Relaxed structures: I-4 ZnIn2Se4(001) on Fd-3m Si(100)

4 cells of ZnIn2Se4(001) on 9 of Si(100), with [010] along [011]; the film is strained by +1.0% and +1.0% in the plane and −0.8% along its normal. The learned potential PET-MAD placed the film on the substrate, for up to three pairs of terminations. DFT then relaxed up to 6 Å on each side of the interface, with the rest of the substrate held and the rest of the film rigid, and the same atoms of each slab alone.

The interface (18 H, 32 In, 64 Se, 153 Si and 16 Zn atoms), relaxed in r2SCAN+rVV10:
283
Lattice="11.5209 0 0 0 11.5209 0 0 0 60.48" pbc="T T F"
H 1.923 1.66 7.603
H 5.763 1.66 7.603
H 9.603 1.66 7.603
H 1.923 5.5 7.603
H 5.763 5.5 7.603
H 9.603 5.5 7.603
H 1.923 9.34 7.603
H 5.763 9.34 7.603
H 9.603 9.34 7.603
H 1.915 3.691 8.753
H 5.755 3.691 8.753
H 9.595 3.691 8.753
H 1.915 7.531 8.753
H 5.755 7.531 8.753
H 9.595 7.531 8.753
H 1.915 11.371 8.753
H 5.755 11.371 8.753
H 9.595 11.371 8.753
Si 1.92 2.223 8.977
Si 5.76 2.223 8.977
Si 9.6 2.223 8.977
Si 1.92 6.063 8.977
Si 5.76 6.063 8.977
Si 9.6 6.063 8.977
Si 1.92 9.904 8.977
Si 5.76 9.904 8.977
Si 9.6 9.904 8.977
Si 3.839 1.896 10.268
Si 7.679 1.896 10.268
Si 11.52 1.896 10.268
Si 3.839 5.736 10.268
Si 7.679 5.736 10.268
Si 11.52 5.736 10.268
Si 3.839 9.576 10.268
Si 7.679 9.576 10.268
Si 11.52 9.576 10.268
Si 0 3.818 11.625
Si 3.841 3.818 11.625
Si 7.681 3.818 11.625
Si 0 7.658 11.625
Si 3.841 7.658 11.625
Si 7.681 7.658 11.625
Si 0 11.498 11.625
Si 3.841 11.498 11.625
Si 7.681 11.498 11.625
Si 1.92 0.002 12.981
Si 5.76 0.002 12.981
Si 9.6 0.002 12.981
Si 1.92 3.842 12.981
Si 5.76 3.842 12.981
Si 9.6 3.842 12.981
Si 1.92 7.683 12.981
Si 5.76 7.683 12.981
Si 9.6 7.683 12.981
Si 1.92 1.92 14.335
Si 5.76 1.92 14.335
Si 9.601 1.92 14.335
Si 1.92 5.76 14.335
Si 5.76 5.76 14.335
Si 9.601 5.76 14.335
Si 1.92 9.601 14.335
Si 5.76 9.601 14.335
Si 9.601 9.601 14.335
Si 0 1.92 15.693
Si 3.84 1.92 15.693
Si 7.681 1.92 15.693
Si 0 5.76 15.693
Si 3.84 5.76 15.693
Si 7.681 5.76 15.693
Si 0 9.601 15.693
Si 3.84 9.601 15.693
Si 7.681 9.601 15.693
Si 0 0 17.051
Si 3.84 0 17.051
Si 7.681 0 17.051
Si 0 3.84 17.051
Si 3.84 3.84 17.051
Si 7.681 3.84 17.051
Si 0 7.681 17.051
Si 3.84 7.681 17.051
Si 7.681 7.681 17.051
Si 1.92 0 18.409
Si 5.76 0 18.409
Si 9.601 0 18.409
Si 1.92 3.84 18.409
Si 5.76 3.84 18.409
Si 9.601 3.84 18.409
Si 1.92 7.681 18.409
Si 5.76 7.681 18.409
Si 9.601 7.681 18.409
Si 1.92 1.92 19.766
Si 5.76 1.92 19.766
Si 9.601 1.92 19.766
Si 1.92 5.76 19.766
Si 5.76 5.76 19.766
Si 9.601 5.76 19.766
Si 1.92 9.601 19.766
Si 5.76 9.601 19.766
Si 9.601 9.601 19.766
Si 0 1.92 21.124
Si 3.84 1.92 21.124
Si 7.681 1.92 21.124
Si 0 5.76 21.124
Si 3.84 5.76 21.124
Si 7.681 5.76 21.124
Si 0 9.601 21.124
Si 3.84 9.601 21.124
Si 7.681 9.601 21.124
Si 0 0 22.482
Si 3.84 0 22.482
Si 7.681 0 22.482
Si 0 3.84 22.482
Si 3.84 3.84 22.482
Si 7.681 3.84 22.482
Si 0 7.681 22.482
Si 3.84 7.681 22.482
Si 7.681 7.681 22.482
Si 1.92 0 23.84
Si 5.76 0 23.84
Si 9.601 0 23.84
Si 1.92 3.84 23.84
Si 5.76 3.84 23.84
Si 9.601 3.84 23.84
Si 1.92 7.681 23.84
Si 5.76 7.681 23.84
Si 9.601 7.681 23.84
Si 1.92 1.92 25.197
Si 5.76 1.92 25.197
Si 9.601 1.92 25.197
Si 1.92 5.76 25.197
Si 5.76 5.76 25.197
Si 9.601 5.76 25.197
Si 1.92 9.601 25.197
Si 5.76 9.601 25.197
Si 9.601 9.601 25.197
Si 3.814 1.861 26.478
Si 3.818 9.581 26.503
Si 7.704 1.935 26.581
Si 0 1.968 26.577
Si 11.518 5.695 26.591
Si 3.839 5.807 26.554
Si 7.692 5.763 26.608
Si 0.03 9.571 26.581
Si 7.679 9.623 26.556
Si 3.817 3.785 27.738
Si 3.758 11.479 27.829
Si 0.039 0.027 27.876
Si 7.679 0.011 27.934
Si 0.069 7.609 27.937
Si 7.684 7.73 27.939
Si 3.826 7.754 27.94
Si 7.742 3.828 28.009
Si 11.5 3.822 28.084
Si 5.678 3.774 29.135
Si 5.65 11.445 29.166
Si 1.911 0 29.305
Si 9.678 0.031 29.262
Si 2.048 3.79 29.262
Si 5.75 7.825 29.276
Si 9.653 7.761 29.253
Si 1.945 7.632 29.413
Si 9.589 3.85 29.559
Si 5.157 5.735 30.218
Si 4.982 1.861 30.358
Si 2.605 1.89 30.537
Si 2.802 5.646 30.544
Si 10.309 9.635 30.544
Si 1.313 9.618 30.581
Si 9.408 6.008 30.733
Si 5.496 9.719 30.736
Si 9.351 1.755 30.825
In 7.461 11.345 31.537
In 7.09 5.726 31.844
Se 11.105 6.3 32.338
Se 11.049 1.259 32.398
Se 2.689 9.465 32.487
Se 5.386 1.312 32.711
Se 2.505 5.111 32.808
Se 9.239 9.623 32.77
In 1.887 2.52 32.991
Se 8.462 3.847 33.02
Se 5.473 7.383 33.072
In 0.944 8.216 34.038
Zn 3.851 11.216 34.001
Zn 10.085 11.52 34.242
Zn 9.984 5.303 34.29
Zn 4.219 5.817 34.419
In 7.16 8.654 34.42
In 6.886 2.578 34.485
Se 2.52 1.313 35.265
Se 11.494 4.056 35.585
Se 5.48 10.292 35.625
Se 8.456 6.823 35.67
Se 11.477 10.055 35.684
Se 8.37 0.891 35.768
Se 5.631 4.391 35.813
Se 2.488 6.873 35.801
In 4.083 2.737 37.014
In 9.843 2.737 37.014
In 4.083 8.498 37.014
In 9.843 8.498 37.014
Se 5.708 1.237 38.376
Se 11.469 1.237 38.376
Se 2.457 4.239 38.375
Se 8.218 4.239 38.375
Se 5.708 6.997 38.376
Se 11.469 6.997 38.376
Se 2.457 9.999 38.375
Se 8.218 9.999 38.375
Zn 1.203 2.738 39.877
Zn 6.964 2.738 39.877
In 4.083 5.618 39.878
In 9.843 5.618 39.878
Zn 1.203 8.498 39.877
Zn 6.964 8.498 39.877
In 4.083 11.378 39.878
In 9.843 11.378 39.878
Se 2.704 1.483 41.38
Se 8.465 1.483 41.38
Se 5.462 3.992 41.379
Se 11.223 3.992 41.379
Se 2.704 7.243 41.38
Se 8.465 7.243 41.38
Se 5.462 9.752 41.379
Se 11.223 9.752 41.379
In 1.203 5.618 42.741
In 6.963 5.618 42.741
In 1.203 11.378 42.741
In 6.963 11.378 42.741
Se 5.337 1.359 44.103
Se 11.098 1.359 44.103
Se 2.828 4.117 44.104
Se 8.588 4.117 44.104
Se 5.337 7.119 44.103
Se 11.098 7.119 44.103
Se 2.828 9.877 44.104
Se 8.588 9.877 44.104
In 1.203 2.737 45.606
In 6.963 2.737 45.606
Zn 4.083 5.618 45.605
Zn 9.844 5.618 45.605
In 1.203 8.498 45.606
In 6.963 8.498 45.606
Zn 4.083 11.378 45.605
Zn 9.844 11.378 45.605
Se 2.582 1.112 47.107
Se 8.343 1.112 47.107
Se 5.584 4.363 47.107
Se 11.345 4.363 47.107
Se 2.582 6.872 47.107
Se 8.343 6.872 47.107
Se 5.584 10.124 47.107
Se 11.345 10.124 47.107
In 4.083 2.737 48.469
In 9.843 2.737 48.469
In 4.083 8.498 48.469
In 9.843 8.498 48.469
Se 5.817 1.264 49.729
Se 8.111 4.213 49.726
Se 5.817 7.024 49.729
Se 8.111 9.974 49.726
Se 11.434 1.103 49.804
Se 2.49 4.366 49.81
Se 11.434 6.864 49.804
Se 2.49 10.126 49.81
Zn 1.199 2.734 51.12
Zn 1.199 8.494 51.12
In 4.436 5.553 51.31
In 9.493 5.679 51.31
In 4.436 11.314 51.31
In 9.493 11.439 51.31
Zn 6.965 2.739 51.439
Zn 6.965 8.5 51.439
In 1.208 5.604 52.508
In 1.208 11.364 52.508
Se 2.924 1.663 52.68
Se 10.992 3.799 52.684
Se 2.924 7.424 52.68
Se 10.992 9.56 52.684
Se 8.557 1.611 52.88
Se 5.38 3.865 52.884
Se 8.557 7.372 52.88
Se 5.38 9.626 52.884

The strained slab of I-4 ZnIn2Se4(001) alone (32 In, 64 Se and 16 Zn atoms), relaxed in r2SCAN+rVV10:
112
Lattice="11.5209 0 0 0 11.5209 0 0 0 35.84" pbc="T T F"
In 7.837 0.473 6.956
Se 5.481 1.178 8.554
Se 11.068 1.338 8.576
Se 2.918 9.756 8.58
Se 8.717 9.812 8.6
Se 2.093 4.788 8.682
Se 0.315 6.421 8.703
Se 8.748 3.871 8.79
Se 5.198 7.33 8.776
In 6.983 5.607 9.221
Zn 4.074 11.283 10.016
In 1.03 2.681 10.106
In 1.41 8.499 10.141
Zn 9.968 11.352 10.081
In 6.972 2.363 10.204
Zn 3.819 5.745 10.229
In 6.981 8.847 10.155
Zn 10.132 5.45 10.258
Se 5.535 4.304 11.43
Se 8.416 6.874 11.445
Se 2.639 1.176 11.523
Se 11.396 10.012 11.623
Se 8.424 0.948 11.777
Se 5.563 10.216 11.783
Se 11.484 4.306 11.879
Se 2.488 6.848 11.89
In 4.111 2.696 13.034
In 9.871 2.696 13.034
In 4.111 8.456 13.034
In 9.871 8.456 13.034
Se 5.736 1.195 14.396
Se 11.496 1.195 14.396
Se 2.485 4.197 14.395
Se 8.246 4.197 14.395
Se 5.736 6.956 14.396
Se 11.496 6.956 14.396
Se 2.485 9.957 14.395
Se 8.246 9.957 14.395
Zn 1.231 2.696 15.897
Zn 6.992 2.696 15.897
In 4.111 5.576 15.898
In 9.871 5.576 15.898
Zn 1.231 8.456 15.897
Zn 6.992 8.456 15.897
In 4.111 11.336 15.898
In 9.871 11.336 15.898
Se 2.732 1.441 17.399
Se 8.492 1.441 17.399
Se 5.49 3.95 17.399
Se 11.251 3.95 17.399
Se 2.732 7.202 17.399
Se 8.492 7.202 17.399
Se 5.49 9.711 17.399
Se 11.251 9.711 17.399
In 1.231 5.576 18.761
In 6.991 5.576 18.761
In 1.231 11.336 18.761
In 6.991 11.336 18.761
Se 5.365 1.317 20.123
Se 11.126 1.317 20.123
Se 2.856 4.075 20.124
Se 8.616 4.075 20.124
Se 5.365 7.077 20.123
Se 11.126 7.077 20.123
Se 2.856 9.836 20.124
Se 8.616 9.836 20.124
In 1.231 2.696 21.626
In 6.991 2.696 21.626
Zn 4.111 5.576 21.625
Zn 9.872 5.576 21.625
In 1.231 8.456 21.626
In 6.991 8.456 21.626
Zn 4.111 11.336 21.625
Zn 9.872 11.336 21.625
Se 2.61 1.07 23.127
Se 8.371 1.07 23.127
Se 5.612 4.321 23.128
Se 11.373 4.321 23.128
Se 2.61 6.83 23.127
Se 8.371 6.83 23.127
Se 5.612 10.082 23.128
Se 11.373 10.082 23.128
In 4.111 2.696 24.489
In 9.871 2.696 24.489
In 4.111 8.456 24.489
In 9.871 8.456 24.489
Se 5.845 1.222 25.749
Se 8.139 4.171 25.746
Se 5.845 6.982 25.749
Se 8.139 9.932 25.746
Se 11.462 1.061 25.824
Se 2.518 4.324 25.83
Se 11.462 6.822 25.824
Se 2.518 10.084 25.83
Zn 1.227 2.692 27.14
Zn 1.227 8.452 27.14
In 4.464 5.512 27.33
In 9.521 5.637 27.33
In 4.464 11.272 27.33
In 9.521 11.397 27.33
Zn 6.993 2.697 27.459
Zn 6.993 8.458 27.459
In 1.236 5.562 28.528
In 1.236 11.322 28.528
Se 2.952 1.622 28.7
Se 11.02 3.757 28.704
Se 2.952 7.382 28.7
Se 11.02 9.518 28.704
Se 8.585 1.569 28.901
Se 5.408 3.824 28.904
Se 8.585 7.33 28.901
Se 5.408 9.584 28.904
